Relaxed structures from a DFT study of H2 adsorbed on Mo(110) precovered with 1.1 PhEt per nm²

They can include metastable forms and reference structures, such as a clean host or a free molecule. Learned potentials proposed many of the starting structures, and made any amorphous part.

A slab (C16H22Mo100), relaxed in rev-vdW-DF2 with the first 50 atoms held:
138
Lattice="13.6343 0 0 -4.5448 12.8545 0 0 0 25" pbc="T T F"
Mo 0 0 6
Mo 2.727 0 6
Mo 5.454 0 6
Mo 8.181 0 6
Mo 10.907 0 6
Mo -0.909 2.571 6
Mo 1.818 2.571 6
Mo 4.545 2.571 6
Mo 7.272 2.571 6
Mo 9.998 2.571 6
Mo -1.818 5.142 6
Mo 0.909 5.142 6
Mo 3.636 5.142 6
Mo 6.363 5.142 6
Mo 9.089 5.142 6
Mo -2.727 7.713 6
Mo 0 7.713 6
Mo 2.727 7.713 6
Mo 5.454 7.713 6
Mo 8.181 7.713 6
Mo -3.636 10.284 6
Mo -0.909 10.284 6
Mo 1.818 10.284 6
Mo 4.545 10.284 6
Mo 7.272 10.284 6
Mo 0.909 1.286 8.226
Mo 3.636 1.286 8.226
Mo 6.363 1.286 8.226
Mo 9.089 1.286 8.226
Mo 11.816 1.286 8.226
Mo 0 3.856 8.226
Mo 2.727 3.856 8.226
Mo 5.454 3.856 8.226
Mo 8.181 3.856 8.226
Mo 10.907 3.856 8.226
Mo -0.909 6.427 8.226
Mo 1.818 6.427 8.226
Mo 4.545 6.427 8.226
Mo 7.272 6.427 8.226
Mo 9.999 6.427 8.226
Mo -1.818 8.998 8.226
Mo 0.909 8.998 8.226
Mo 3.636 8.998 8.226
Mo 6.363 8.998 8.226
Mo 9.089 8.998 8.226
Mo -2.727 11.569 8.226
Mo 0 11.569 8.226
Mo 2.727 11.569 8.226
Mo 5.454 11.569 8.226
Mo 8.181 11.569 8.226
Mo 13.622 0.008 10.449
Mo -0.905 2.572 10.438
Mo 4.543 2.557 10.448
Mo 0.913 5.137 10.449
Mo 6.368 5.136 10.44
Mo 8.191 7.72 10.449
Mo -0.903 10.283 10.44
Mo 4.551 10.281 10.449
Mo 6.363 12.851 10.439
Mo 5.469 0.007 10.454
Mo 1.823 2.572 10.454
Mo 7.257 2.569 10.461
Mo 9.991 2.576 10.472
Mo -1.807 5.141 10.464
Mo 3.649 5.137 10.459
Mo 9.088 5.159 10.461
Mo -0.017 7.714 10.458
Mo 2.708 7.726 10.453
Mo 5.464 7.701 10.462
Mo 10.906 7.697 10.454
Mo -3.624 10.275 10.472
Mo 1.811 10.298 10.459
Mo 7.271 10.278 10.456
Mo -1.808 12.849 10.469
Mo 3.64 12.845 10.464
Mo 0.914 1.283 12.6
Mo 3.628 1.298 12.578
Mo 6.379 1.272 12.582
Mo 9.109 1.257 12.585
Mo 0.009 3.845 12.594
Mo 10.94 3.844 12.585
Mo 2.719 3.853 12.584
Mo -0.88 6.409 12.591
Mo 1.838 6.397 12.587
Mo 10.018 6.414 12.581
Mo 4.497 6.455 12.606
Mo 3.669 8.99 12.587
Mo 6.359 9.004 12.591
Mo 9.076 9.004 12.58
Mo -2.783 11.61 12.605
Mo 2.752 11.55 12.587
Mo 5.467 11.564 12.593
Mo 8.185 11.568 12.598
Mo 11.828 1.277 12.699
Mo 8.219 3.832 12.733
Mo 5.469 3.857 12.681
Mo 7.266 6.413 12.684
Mo -1.8 9.001 12.684
Mo 0.945 8.973 12.74
Mo 0.011 11.556 12.683
H 12.216 1.008 14.539
H 11.498 1.499 14.558
C 5.689 5.621 14.583
C -1.604 10.741 14.571
C 8.133 5.432 14.827
H 4.795 6.238 14.848
C -0.593 8.508 14.838
H -2.49 11.371 14.833
C 6.707 3.387 14.885
C 8.027 3.983 14.924
C 5.528 4.194 14.869
C 6.971 6.291 14.86
C 0.732 9.103 14.932
C -1.793 9.308 14.857
C 0.843 10.547 14.898
C -0.318 11.38 14.868
H 6.622 2.346 15.221
H 9.083 5.866 15.172
H -0.682 7.468 15.181
H 1.788 10.983 15.24
H 4.606 3.826 15.322
H 9.739 9.356 15.284
H -0.293 12.368 15.33
H 8.843 3.426 15.39
H 6.18 8.227 15.351
H 1.534 8.527 15.398
H 10.514 7.78 15.559
H 7.929 8.076 15.568
C 6.976 7.542 15.71
C -2.981 8.869 15.683
C 6.76 7.237 17.199
C -2.83 9.215 17.171
H -2.721 10.301 17.314
H 5.799 6.726 17.364
H 7.558 6.584 17.584
H -1.942 8.726 17.598
H 9.922 8.884 17.741
H 6.759 8.164 17.792

A slab (C16H22Mo100), relaxed in rev-vdW-DF2 with the first 50 atoms held:
138
Lattice="13.6343 0 0 -4.5448 12.8545 0 0 0 25" pbc="T T F"
Mo 0 0 6
Mo 2.727 0 6
Mo 5.454 0 6
Mo 8.181 0 6
Mo 10.907 0 6
Mo -0.909 2.571 6
Mo 1.818 2.571 6
Mo 4.545 2.571 6
Mo 7.272 2.571 6
Mo 9.998 2.571 6
Mo -1.818 5.142 6
Mo 0.909 5.142 6
Mo 3.636 5.142 6
Mo 6.363 5.142 6
Mo 9.089 5.142 6
Mo -2.727 7.713 6
Mo 0 7.713 6
Mo 2.727 7.713 6
Mo 5.454 7.713 6
Mo 8.181 7.713 6
Mo -3.636 10.284 6
Mo -0.909 10.284 6
Mo 1.818 10.284 6
Mo 4.545 10.284 6
Mo 7.272 10.284 6
Mo 0.909 1.286 8.226
Mo 3.636 1.286 8.226
Mo 6.363 1.286 8.226
Mo 9.089 1.286 8.226
Mo 11.816 1.286 8.226
Mo 0 3.856 8.226
Mo 2.727 3.856 8.226
Mo 5.454 3.856 8.226
Mo 8.181 3.856 8.226
Mo 10.907 3.856 8.226
Mo -0.909 6.427 8.226
Mo 1.818 6.427 8.226
Mo 4.545 6.427 8.226
Mo 7.272 6.427 8.226
Mo 9.999 6.427 8.226
Mo -1.818 8.998 8.226
Mo 0.909 8.998 8.226
Mo 3.636 8.998 8.226
Mo 6.363 8.998 8.226
Mo 9.089 8.998 8.226
Mo -2.727 11.569 8.226
Mo 0 11.569 8.226
Mo 2.727 11.569 8.226
Mo 5.454 11.569 8.226
Mo 8.181 11.569 8.226
Mo 2.731 0.012 10.448
Mo 7.279 2.571 10.44
Mo 0.906 5.137 10.445
Mo 9.099 5.149 10.448
Mo 3.624 5.152 10.449
Mo 0.013 7.705 10.449
Mo 2.731 7.719 10.445
Mo 8.173 7.704 10.447
Mo -3.638 10.291 10.44
Mo 0.903 12.845 10.447
Mo 8.163 0.006 10.452
Mo 10.908 0.001 10.473
Mo -0.909 2.571 10.451
Mo 1.813 2.567 10.463
Mo 4.552 2.567 10.47
Mo 9.988 2.583 10.451
Mo 6.368 5.14 10.471
Mo 11.814 5.136 10.463
Mo 5.454 7.72 10.461
Mo 10.901 7.718 10.47
Mo -0.913 10.288 10.471
Mo 1.825 10.286 10.461
Mo 4.545 10.284 10.452
Mo 7.283 10.27 10.452
Mo -4.53 12.848 10.451
Mo 0.894 1.296 12.586
Mo 3.621 1.283 12.584
Mo 11.828 1.302 12.569
Mo 10.922 3.846 12.586
Mo 0.003 3.861 12.589
Mo 2.727 3.853 12.601
Mo 5.386 3.896 12.604
Mo -0.911 6.426 12.601
Mo 4.545 6.431 12.602
Mo 7.265 6.435 12.57
Mo 10.001 6.413 12.584
Mo -1.758 8.948 12.603
Mo 0.912 9 12.602
Mo 3.633 8.995 12.591
Mo 6.346 9.011 12.591
Mo 0.009 11.565 12.57
Mo 2.744 11.558 12.591
Mo 5.445 11.557 12.566
Mo 6.374 1.294 12.679
Mo 8.186 3.837 12.679
Mo 1.818 6.427 12.689
Mo 9.094 9.012 12.678
Mo -2.748 11.568 12.679
Mo 9.111 1.271 12.758
Mo 8.16 11.585 12.758
H 2.17 6.175 14.544
H 1.463 6.676 14.544
C 6.521 3.003 14.577
C -2.978 9.719 14.577
C 7.547 0.778 14.837
H 5.63 3.628 14.836
H -2.091 9.087 14.835
C 8.217 9.943 14.837
C 8.867 1.382 14.946
C 6.34 1.569 14.856
C 8.971 2.826 14.916
C 7.806 3.651 14.865
C 9.365 9.07 14.855
C -2.795 11.146 14.865
C 8.346 11.39 14.946
C -3.961 11.969 14.916
H 4.219 1.563 15.235
H 10.065 7.066 15.226
H 7.261 9.516 15.173
H 2.918 12.589 15.172
H 0.688 0.147 15.267
H 9.909 3.269 15.267
H 7.821 4.641 15.327
H -1.867 11.49 15.326
H 9.668 0.811 15.421
H 7.54 11.954 15.421
H 5.032 0.009 15.522
H 8.329 7.316 15.517
C 9.323 7.781 15.646
C 5.141 1.101 15.651
C 5.251 1.451 17.141
C 9.62 7.995 17.137
H 5.329 2.539 17.286
H 10.622 8.425 17.282
H 6.144 0.986 17.585
H 8.888 8.685 17.584
H 4.369 1.097 17.694
H 9.576 7.044 17.687

A slab (C16H22Mo100), relaxed in rev-vdW-DF2 with the first 50 atoms held:
138
Lattice="13.6343 0 0 -4.5448 12.8545 0 0 0 25" pbc="T T F"
Mo 0 0 6
Mo 2.727 0 6
Mo 5.454 0 6
Mo 8.181 0 6
Mo 10.907 0 6
Mo -0.909 2.571 6
Mo 1.818 2.571 6
Mo 4.545 2.571 6
Mo 7.272 2.571 6
Mo 9.998 2.571 6
Mo -1.818 5.142 6
Mo 0.909 5.142 6
Mo 3.636 5.142 6
Mo 6.363 5.142 6
Mo 9.089 5.142 6
Mo -2.727 7.713 6
Mo 0 7.713 6
Mo 2.727 7.713 6
Mo 5.454 7.713 6
Mo 8.181 7.713 6
Mo -3.636 10.284 6
Mo -0.909 10.284 6
Mo 1.818 10.284 6
Mo 4.545 10.284 6
Mo 7.272 10.284 6
Mo 0.909 1.286 8.226
Mo 3.636 1.286 8.226
Mo 6.363 1.286 8.226
Mo 9.089 1.286 8.226
Mo 11.816 1.286 8.226
Mo 0 3.856 8.226
Mo 2.727 3.856 8.226
Mo 5.454 3.856 8.226
Mo 8.181 3.856 8.226
Mo 10.907 3.856 8.226
Mo -0.909 6.427 8.226
Mo 1.818 6.427 8.226
Mo 4.545 6.427 8.226
Mo 7.272 6.427 8.226
Mo 9.999 6.427 8.226
Mo -1.818 8.998 8.226
Mo 0.909 8.998 8.226
Mo 3.636 8.998 8.226
Mo 6.363 8.998 8.226
Mo 9.089 8.998 8.226
Mo -2.727 11.569 8.226
Mo 0 11.569 8.226
Mo 2.727 11.569 8.226
Mo 5.454 11.569 8.226
Mo 8.181 11.569 8.226
Mo 8.189 0.003 10.441
Mo 1.812 2.575 10.439
Mo 3.642 5.149 10.444
Mo -0.004 7.705 10.443
Mo 8.176 7.707 10.441
Mo -3.626 10.29 10.447
Mo 1.822 10.273 10.441
Mo 9.079 12.851 10.447
Mo 2.711 0.006 10.454
Mo 10.909 -0.001 10.471
Mo -0.905 2.561 10.458
Mo 4.534 2.575 10.462
Mo 7.265 2.566 10.456
Mo 9.994 2.572 10.459
Mo -1.799 5.134 10.469
Mo 0.932 5.143 10.47
Mo 6.368 5.142 10.454
Mo 9.092 5.143 10.455
Mo -2.73 7.721 10.455
Mo 2.702 7.714 10.47
Mo 5.431 7.723 10.471
Mo -0.896 10.279 10.466
Mo 4.54 10.299 10.461
Mo 7.28 10.278 10.461
Mo 0.922 12.838 10.454
Mo 3.691 1.256 12.597
Mo 6.364 1.306 12.591
Mo 9.082 1.3 12.579
Mo 11.798 1.295 12.589
Mo 5.473 3.856 12.597
Mo 8.187 3.866 12.6
Mo 10.874 3.866 12.599
Mo -0.937 6.447 12.572
Mo 1.817 6.426 12.584
Mo 4.566 6.405 12.563
Mo 7.287 6.42 12.591
Mo 9.987 6.416 12.598
Mo -1.823 8.986 12.589
Mo 6.387 8.986 12.597
Mo -2.733 11.557 12.579
Mo -0.048 11.607 12.594
Mo 5.474 11.561 12.593
Mo 8.184 11.567 12.582
Mo 0.896 1.304 12.667
Mo 2.722 3.839 12.692
Mo -0.031 3.878 12.745
Mo 0.923 9.011 12.694
Mo 3.671 8.971 12.742
Mo 9.082 8.985 12.69
Mo 2.729 11.563 12.675
H 9.489 8.777 14.535
H 8.677 9.092 14.544
C 2.529 2.107 14.576
C 1.186 10.846 14.573
H 3.418 1.479 14.834
C 3.631 10.653 14.812
H 0.294 11.471 14.827
C 2.471 11.513 14.848
C 1.243 1.458 14.854
C 0.077 2.283 14.887
C 2.713 3.537 14.87
C 0.183 3.728 14.938
C 1.506 4.326 14.852
C 2.195 8.618 14.94
C 3.514 9.205 14.939
C 1.018 9.422 14.881
H 4.585 11.09 15.143
H 6.291 0.649 15.234
H 12.768 1.84 15.228
H 1.586 5.363 15.203
H 1.22 0.466 15.312
H 4.826 3.527 15.286
H 2.107 7.591 15.305
H 0.094 9.069 15.343
H -0.622 4.297 15.407
H 4.335 8.65 15.399
H 8.023 0.424 15.536
H 4.027 5.077 15.585
C 3.9 3.985 15.694
C 2.493 12.793 15.653
C 2.187 12.561 17.139
C 3.76 3.61 17.176
H 3.674 2.519 17.3
H 1.192 12.109 17.272
H 2.861 4.07 17.615
H 2.928 11.882 17.589
H 6.753 0.655 17.696
H 4.635 3.949 17.75

A slab (C16H22Mo100), relaxed in rev-vdW-DF2 with the first 50 atoms held:
138
Lattice="13.6343 0 0 -4.5448 12.8545 0 0 0 25" pbc="T T F"
Mo 0 0 6
Mo 2.727 0 6
Mo 5.454 0 6
Mo 8.181 0 6
Mo 10.907 0 6
Mo -0.909 2.571 6
Mo 1.818 2.571 6
Mo 4.545 2.571 6
Mo 7.272 2.571 6
Mo 9.998 2.571 6
Mo -1.818 5.142 6
Mo 0.909 5.142 6
Mo 3.636 5.142 6
Mo 6.363 5.142 6
Mo 9.089 5.142 6
Mo -2.727 7.713 6
Mo 0 7.713 6
Mo 2.727 7.713 6
Mo 5.454 7.713 6
Mo 8.181 7.713 6
Mo -3.636 10.284 6
Mo -0.909 10.284 6
Mo 1.818 10.284 6
Mo 4.545 10.284 6
Mo 7.272 10.284 6
Mo 0.909 1.286 8.226
Mo 3.636 1.286 8.226
Mo 6.363 1.286 8.226
Mo 9.089 1.286 8.226
Mo 11.816 1.286 8.226
Mo 0 3.856 8.226
Mo 2.727 3.856 8.226
Mo 5.454 3.856 8.226
Mo 8.181 3.856 8.226
Mo 10.907 3.856 8.226
Mo -0.909 6.427 8.226
Mo 1.818 6.427 8.226
Mo 4.545 6.427 8.226
Mo 7.272 6.427 8.226
Mo 9.999 6.427 8.226
Mo -1.818 8.998 8.226
Mo 0.909 8.998 8.226
Mo 3.636 8.998 8.226
Mo 6.363 8.998 8.226
Mo 9.089 8.998 8.226
Mo -2.727 11.569 8.226
Mo 0 11.569 8.226
Mo 2.727 11.569 8.226
Mo 5.454 11.569 8.226
Mo 8.181 11.569 8.226
Mo 5.461 0.005 10.444
Mo -0.904 2.574 10.448
Mo 3.639 5.133 10.433
Mo 5.46 7.71 10.433
Mo 10.908 7.701 10.444
Mo -0.904 10.28 10.444
Mo 1.806 10.3 10.45
Mo 7.284 10.281 10.443
Mo 13.623 0.004 10.451
Mo 1.823 2.568 10.455
Mo 4.553 2.567 10.467
Mo 7.28 2.566 10.459
Mo 10.007 2.566 10.456
Mo -1.811 5.144 10.46
Mo 0.914 5.139 10.458
Mo 6.347 5.142 10.456
Mo 9.075 5.153 10.472
Mo -0.016 7.715 10.454
Mo 2.72 7.72 10.469
Mo 8.179 7.728 10.455
Mo -3.622 10.271 10.477
Mo 4.559 10.28 10.461
Mo -1.811 12.847 10.471
Mo 3.636 12.845 10.462
Mo 6.357 12.845 10.452
Mo 0.925 1.286 12.611
Mo 3.636 1.301 12.59
Mo 6.37 1.283 12.59
Mo 9.086 1.292 12.603
Mo 0.002 3.844 12.589
Mo 5.474 3.844 12.589
Mo 8.211 3.826 12.594
Mo 10.918 3.849 12.599
Mo 2.729 3.853 12.577
Mo -0.895 6.412 12.592
Mo 1.823 6.389 12.57
Mo 10.024 6.411 12.577
Mo 3.617 9.018 12.58
Mo 9.105 8.979 12.582
Mo -2.778 11.618 12.603
Mo 2.748 11.566 12.582
Mo 5.464 11.575 12.582
Mo 8.182 11.567 12.582
Mo 11.822 1.292 12.688
Mo 4.557 6.418 12.673
Mo 7.296 6.406 12.744
Mo -1.802 9.007 12.701
Mo 0.943 8.967 12.742
Mo 6.368 8.968 12.677
Mo 0.009 11.553 12.685
H 12.204 1.097 14.543
H 11.449 1.527 14.54
C 4.747 8.149 14.62
C -1.567 10.774 14.575
C 5.759 5.895 14.814
C 7.201 7.915 14.835
C -0.571 8.53 14.827
H -2.448 11.411 14.839
C 7.109 6.456 14.919
C 4.583 6.72 14.859
H 3.871 8.783 14.878
C 6.046 8.77 14.859
C 0.759 9.117 14.93
C -1.766 9.343 14.867
C 0.876 10.562 14.893
C -0.278 11.402 14.872
H 5.653 4.852 15.146
H -0.667 7.494 15.183
H 8.143 8.344 15.19
H 1.825 10.996 15.226
H 3.668 6.334 15.313
H 6.107 9.747 15.343
H -0.24 12.398 15.319
H 1.542 8.54 15.429
H 8.079 4.638 15.53
H 9.144 6.04 15.498
H 9.827 9.501 15.474
H 10.516 7.869 15.646
C 8.123 5.716 15.774
C -2.901 8.943 15.782
C 7.89 5.93 17.275
C -2.595 9.238 17.256
H -2.402 10.31 17.412
H 7.966 6.996 17.537
H 6.889 5.582 17.571
H -1.706 8.682 17.59
H 8.633 5.378 17.869
H 10.194 8.947 17.899

A slab (C16H22Mo100), relaxed in rev-vdW-DF2 with the first 50 atoms held:
138
Lattice="13.6343 0 0 -4.5448 12.8545 0 0 0 25" pbc="T T F"
Mo 0 0 6
Mo 2.727 0 6
Mo 5.454 0 6
Mo 8.181 0 6
Mo 10.907 0 6
Mo -0.909 2.571 6
Mo 1.818 2.571 6
Mo 4.545 2.571 6
Mo 7.272 2.571 6
Mo 9.998 2.571 6
Mo -1.818 5.142 6
Mo 0.909 5.142 6
Mo 3.636 5.142 6
Mo 6.363 5.142 6
Mo 9.089 5.142 6
Mo -2.727 7.713 6
Mo 0 7.713 6
Mo 2.727 7.713 6
Mo 5.454 7.713 6
Mo 8.181 7.713 6
Mo -3.636 10.284 6
Mo -0.909 10.284 6
Mo 1.818 10.284 6
Mo 4.545 10.284 6
Mo 7.272 10.284 6
Mo 0.909 1.286 8.226
Mo 3.636 1.286 8.226
Mo 6.363 1.286 8.226
Mo 9.089 1.286 8.226
Mo 11.816 1.286 8.226
Mo 0 3.856 8.226
Mo 2.727 3.856 8.226
Mo 5.454 3.856 8.226
Mo 8.181 3.856 8.226
Mo 10.907 3.856 8.226
Mo -0.909 6.427 8.226
Mo 1.818 6.427 8.226
Mo 4.545 6.427 8.226
Mo 7.272 6.427 8.226
Mo 9.999 6.427 8.226
Mo -1.818 8.998 8.226
Mo 0.909 8.998 8.226
Mo 3.636 8.998 8.226
Mo 6.363 8.998 8.226
Mo 9.089 8.998 8.226
Mo -2.727 11.569 8.226
Mo 0 11.569 8.226
Mo 2.727 11.569 8.226
Mo 5.454 11.569 8.226
Mo 8.181 11.569 8.226
Mo 5.457 -0.001 10.439
Mo -0.905 2.566 10.443
Mo 1.814 2.575 10.442
Mo 7.272 2.571 10.434
Mo 3.631 5.146 10.448
Mo 9.086 5.143 10.439
Mo -2.719 7.723 10.449
Mo 2.733 7.716 10.446
Mo -0.917 10.273 10.449
Mo 7.266 10.281 10.446
Mo 6.368 12.851 10.448
Mo 0.001 0.001 10.452
Mo 8.174 0.018 10.46
Mo 4.555 2.571 10.477
Mo 9.988 2.57 10.477
Mo 0.908 5.141 10.452
Mo 6.369 5.123 10.46
Mo 11.807 5.147 10.47
Mo 0.009 7.708 10.47
Mo 5.472 7.702 10.457
Mo 8.199 7.712 10.457
Mo 1.8 10.284 10.457
Mo 4.526 10.294 10.457
Mo 9.99 10.288 10.47
Mo -1.808 12.849 10.47
Mo 0.905 1.285 12.602
Mo 3.574 1.327 12.605
Mo 9.121 1.257 12.58
Mo 11.83 1.282 12.605
Mo 10.969 3.816 12.606
Mo 0.004 3.856 12.602
Mo 2.713 3.86 12.604
Mo 5.423 3.886 12.58
Mo -0.885 6.422 12.593
Mo 1.823 6.418 12.609
Mo 4.513 6.437 12.585
Mo -1.818 8.998 12.564
Mo 0.933 8.986 12.591
Mo 3.647 8.978 12.583
Mo 6.351 9.018 12.583
Mo 9.066 9.011 12.59
Mo -2.75 11.575 12.594
Mo 5.485 11.559 12.585
Mo 8.176 11.578 12.608
Mo 6.37 1.263 12.665
Mo 8.174 3.878 12.664
Mo 9.99 6.418 12.685
Mo 7.239 6.451 12.734
Mo 2.76 11.545 12.734
Mo 0.007 11.577 12.685
C 4.746 0.438 14.574
C 9.802 4.708 14.579
H 3.862 1.069 14.841
H 10.687 4.08 14.846
C 8.784 6.937 14.821
C 1.212 11.062 14.823
C 7.194 0.245 14.889
C 6.036 1.081 14.852
C 8.512 4.062 14.853
C 7.352 4.895 14.889
C 9.988 6.14 14.861
C 7.459 6.339 14.924
C 2.538 11.656 14.925
C 0.011 11.861 14.86
H 8.143 0.673 15.235
H 6.405 4.465 15.235
H 8.868 7.979 15.16
H 1.125 10.019 15.163
H 6.057 2.062 15.334
H 8.493 3.081 15.332
H -1.54 6.119 15.308
H -2.095 11.891 15.309
H 6.659 6.913 15.396
H 3.338 11.081 15.395
H -2.329 7.69 15.538
H -1.309 10.322 15.561
C 11.169 6.603 15.685
C -1.17 11.411 15.692
H 9.353 10.238 16.3
H 9.399 9.958 16.997
C 10.999 6.288 17.177
C -0.995 11.748 17.179
H 10.895 5.205 17.343
H -0.889 12.834 17.326
H 10.1 6.779 17.579
H -0.096 11.262 17.587
H -1.766 6.638 17.753
H -1.864 11.41 17.762

A slab (C16H22Mo100), relaxed in rev-vdW-DF2 with the first 50 atoms held:
138
Lattice="13.6343 0 0 -4.5448 12.8545 0 0 0 25" pbc="T T F"
Mo 0 0 6
Mo 2.727 0 6
Mo 5.454 0 6
Mo 8.181 0 6
Mo 10.907 0 6
Mo -0.909 2.571 6
Mo 1.818 2.571 6
Mo 4.545 2.571 6
Mo 7.272 2.571 6
Mo 9.998 2.571 6
Mo -1.818 5.142 6
Mo 0.909 5.142 6
Mo 3.636 5.142 6
Mo 6.363 5.142 6
Mo 9.089 5.142 6
Mo -2.727 7.713 6
Mo 0 7.713 6
Mo 2.727 7.713 6
Mo 5.454 7.713 6
Mo 8.181 7.713 6
Mo -3.636 10.284 6
Mo -0.909 10.284 6
Mo 1.818 10.284 6
Mo 4.545 10.284 6
Mo 7.272 10.284 6
Mo 0.909 1.286 8.226
Mo 3.636 1.286 8.226
Mo 6.363 1.286 8.226
Mo 9.089 1.286 8.226
Mo 11.816 1.286 8.226
Mo 0 3.856 8.226
Mo 2.727 3.856 8.226
Mo 5.454 3.856 8.226
Mo 8.181 3.856 8.226
Mo 10.907 3.856 8.226
Mo -0.909 6.427 8.226
Mo 1.818 6.427 8.226
Mo 4.545 6.427 8.226
Mo 7.272 6.427 8.226
Mo 9.999 6.427 8.226
Mo -1.818 8.998 8.226
Mo 0.909 8.998 8.226
Mo 3.636 8.998 8.226
Mo 6.363 8.998 8.226
Mo 9.089 8.998 8.226
Mo -2.727 11.569 8.226
Mo 0 11.569 8.226
Mo 2.727 11.569 8.226
Mo 5.454 11.569 8.226
Mo 8.181 11.569 8.226
Mo 10.911 0.001 10.449
Mo 13.629 0.003 10.445
Mo -0.908 2.568 10.448
Mo 4.542 2.559 10.448
Mo 0.916 5.142 10.449
Mo 6.368 5.136 10.44
Mo 8.19 7.721 10.449
Mo -0.903 10.283 10.44
Mo 4.548 10.277 10.448
Mo 5.471 0.007 10.454
Mo 1.819 2.574 10.454
Mo 7.257 2.568 10.459
Mo 9.986 2.58 10.467
Mo -1.804 5.139 10.465
Mo 3.649 5.138 10.457
Mo 9.087 5.159 10.462
Mo -0.016 7.714 10.457
Mo 2.707 7.727 10.451
Mo 5.463 7.7 10.46
Mo 10.906 7.695 10.454
Mo -3.625 10.275 10.472
Mo 1.812 10.298 10.457
Mo 7.268 10.28 10.456
Mo -1.808 12.85 10.469
Mo 3.644 12.843 10.464
Mo 0.902 1.286 12.602
Mo 3.628 1.298 12.574
Mo 6.38 1.27 12.579
Mo 9.121 1.256 12.584
Mo 11.831 1.278 12.61
Mo 0.007 3.838 12.612
Mo 10.948 3.834 12.582
Mo 2.714 3.852 12.586
Mo -0.878 6.407 12.595
Mo 1.836 6.394 12.582
Mo 10.016 6.413 12.579
Mo 4.499 6.455 12.6
Mo 3.67 8.993 12.581
Mo 6.357 9.01 12.595
Mo 9.075 9.006 12.577
Mo -2.785 11.611 12.607
Mo 2.758 11.551 12.589
Mo 5.473 11.57 12.61
Mo 8.179 11.581 12.6
Mo 8.219 3.83 12.739
Mo 5.473 3.856 12.679
Mo 7.266 6.414 12.682
Mo -1.804 9 12.683
Mo 0.943 8.975 12.734
Mo 0.01 11.556 12.68
C 5.693 5.627 14.58
C -1.604 10.741 14.576
C 8.137 5.439 14.825
H 4.798 6.244 14.843
C -0.591 8.507 14.825
H -2.49 11.371 14.839
C 6.713 3.393 14.893
C 8.032 3.99 14.93
C 5.533 4.199 14.867
C 6.974 6.296 14.859
C 0.735 9.103 14.924
C -1.791 9.308 14.858
C 0.843 10.547 14.898
C -0.318 11.378 14.867
H 6.629 2.353 15.231
H 9.087 5.874 15.169
H -0.679 7.467 15.172
H 1.788 10.984 15.239
H 4.61 3.832 15.319
H 6.176 8.23 15.342
H 9.745 9.359 15.296
H -0.291 12.371 15.321
H 8.846 3.435 15.399
H 1.534 8.526 15.396
H 7.927 8.091 15.549
H 10.517 7.779 15.557
C 6.978 7.552 15.702
C -2.974 8.867 15.688
H 9.615 1.06 16.103
H 9.392 1.276 16.789
C 6.773 7.26 17.195
C -2.815 9.203 17.177
H -2.692 10.286 17.326
H 5.82 6.739 17.37
H 7.582 6.622 17.583
H -1.93 8.701 17.598
H 9.937 8.879 17.749
H 6.763 8.193 17.777
